Relaxed point defects in BaPbTe2 (R-3m)

Each is one defect in a periodic cell, named by the atoms that it adds and removes. Nearby atoms may have rearranged, and its site needn't be the most stable one. Unless it was free, the lattice is the bulk crystal's, which may come from another functional.

One Te vacancy (Ba16Pb16Te31), relaxed in r2SCAN+rVV10:
63
Lattice="9.5562 -5.5173 -7.8191 0 11.0345 -7.8191 19.1124 11.0345 -7.8191" pbc="T T T"
Te 23.871 13.782 -21.351
Pb 23.903 11.068 -19.559
Pb 21.537 15.167 -19.559
Te 21.498 12.412 -17.744
Te 26.3 12.422 -17.746
Te 23.908 16.566 -17.746
Ba 23.895 13.796 -15.664
Ba 14.336 5.502 -15.626
Ba 23.889 5.502 -15.626
Ba 11.933 9.664 -15.626
Ba 16.721 9.654 -15.644
Ba 21.504 9.654 -15.644
Ba 19.112 13.796 -15.644
Ba 16.71 17.937 -15.626
Te 19.112 2.737 -13.584
Te 11.927 15.183 -13.584
Te 14.354 2.747 -13.532
Te 9.556 2.82 -13.529
Te 7.22 6.866 -13.529
Te 11.892 6.866 -13.529
Te 16.728 6.89 -13.55
Te 21.497 6.89 -13.55
Te 14.331 11.042 -13.55
Te 19.112 11.035 -13.547
Te 9.556 11.057 -13.532
Te 16.715 15.172 -13.55
Pb 9.556 -0.018 -11.688
Pb 14.322 0.034 -11.74
Pb 16.688 4.132 -11.74
Pb 19.112 8.245 -11.749
Pb 4.762 8.285 -11.688
Pb 14.35 8.285 -11.688
Pb 7.19 12.386 -11.74
Pb 11.922 12.386 -11.74
Pb 16.697 12.429 -11.749
Pb 7.491 4.325 -11.649
Pb 11.621 4.325 -11.649
Pb 9.556 7.902 -11.649
Te 11.924 1.388 -9.927
Te 16.727 1.377 -9.924
Te 14.317 5.531 -9.927
Te 19.112 5.533 -9.899
Te 7.164 9.633 -9.927
Te 11.948 9.633 -9.927
Te 16.707 9.646 -9.928
Te 21.518 9.646 -9.928
Te 9.556 13.797 -9.924
Te 14.348 13.785 -9.899
Te 19.112 13.812 -9.928
Ba 19.112 11.035 -7.886
Ba 7.179 -1.37 -7.807
Ba 9.556 2.703 -7.801
Ba 14.33 2.761 -7.845
Ba 2.403 6.903 -7.807
Ba 7.119 6.925 -7.801
Ba 11.994 6.925 -7.801
Ba 9.556 11.03 -7.845
Te 7.186 4.149 -5.765
Te 4.782 0.008 -5.731
Te 2.397 4.137 -5.731
Pb 2.415 1.395 -3.93
Pb 9.556 5.517 -3.925
Te 4.764 2.751 -2.08
